Relaxed point defects in HfNb3C4 (Pm-3m)

Each is one defect in a periodic cell, named by the atoms that it adds and removes. Nearby atoms may have rearranged, and its site needn't be the most stable one. Unless it was free, the lattice is the bulk crystal's, which may come from another functional.

H in place of one C atom (C35HHf9Nb27), relaxed in r2SCAN:
72
Lattice="0 -4.5175 -9.035 -9.035 0 4.5175 -4.5175 9.035 0" pbc="T T T"
C -4.507 -4.513 -6.776
Nb -4.47 -2.266 -6.763
C -2.245 -2.245 -6.779
Nb -6.789 0.014 -6.763
C -4.51 0.01 -6.776
Nb -2.244 0.045 -6.767
C -6.769 2.257 -6.779
Nb -4.528 2.273 -6.758
Nb -6.766 4.503 -6.77
C -4.505 4.527 -6.775
Nb -6.777 -2.26 -4.625
Nb -11.283 2.273 -4.56
C -9.024 -2.257 -4.508
C -4.518 -2.258 -4.508
Nb -2.256 -2.257 -4.514
Hf -9.026 -0.007 -4.503
C -6.773 -0.006 -4.509
Hf -4.523 -0.011 -4.511
C -2.256 0.01 -4.519
C -9.034 2.259 -4.524
Nb -6.777 2.254 -4.531
C -4.514 2.261 -4.517
Hf -13.536 4.525 -4.507
C -11.289 4.528 -4.512
Hf -9.041 4.529 -4.507
C -6.772 4.512 -4.514
Hf -4.505 4.532 -4.522
Nb -9.142 -2.261 -2.254
H -6.769 -2.254 -2.256
C -9.023 -0.002 -2.257
C -4.522 -0.005 -2.258
Nb -2.26 0.016 -2.262
Nb -6.776 0.11 -2.262
Nb -4.503 2.249 -2.274
C -11.294 2.271 -2.269
Nb -9.03 2.26 -2.259
C -2.26 2.265 -2.254
Nb -11.287 4.41 -2.254
C -9.04 4.523 -2.259
Nb -6.786 4.478 -2.266
C -4.519 4.512 -2.257
Nb -8.922 6.783 -2.261
C -6.783 6.766 -2.254
Nb -4.557 6.786 -2.27
C -6.769 2.251 -2.246
C -9.028 -2.256 -0.007
Hf -9.022 -0.007 -0.009
C -6.774 -0.006 -0.002
Hf -4.526 -0.003 -0.007
C -2.255 0.002 0.002
Nb -6.782 2.249 0.044
Nb -2.243 2.244 -0.013
Nb -11.286 2.267 0.018
C -9.029 2.262 0.008
C -4.506 2.261 0.006
C -11.29 4.528 -0.006
Hf -9.037 4.528 -0.012
C -6.773 4.514 0.009
Hf -4.514 4.519 0.001
C -9.039 6.778 -0.007
Nb -6.785 6.794 0.012
C -4.522 6.778 -0.003
Nb -11.286 6.782 0.11
Nb -11.274 4.508 2.248
C -11.303 6.775 2.25
C -9.039 0 2.261
Nb -6.775 0.002 2.261
Nb -9.047 2.257 2.267
C -6.761 2.264 2.27
C -9.031 4.519 2.26
Nb -9.016 6.782 2.255
C -11.291 4.524 4.511
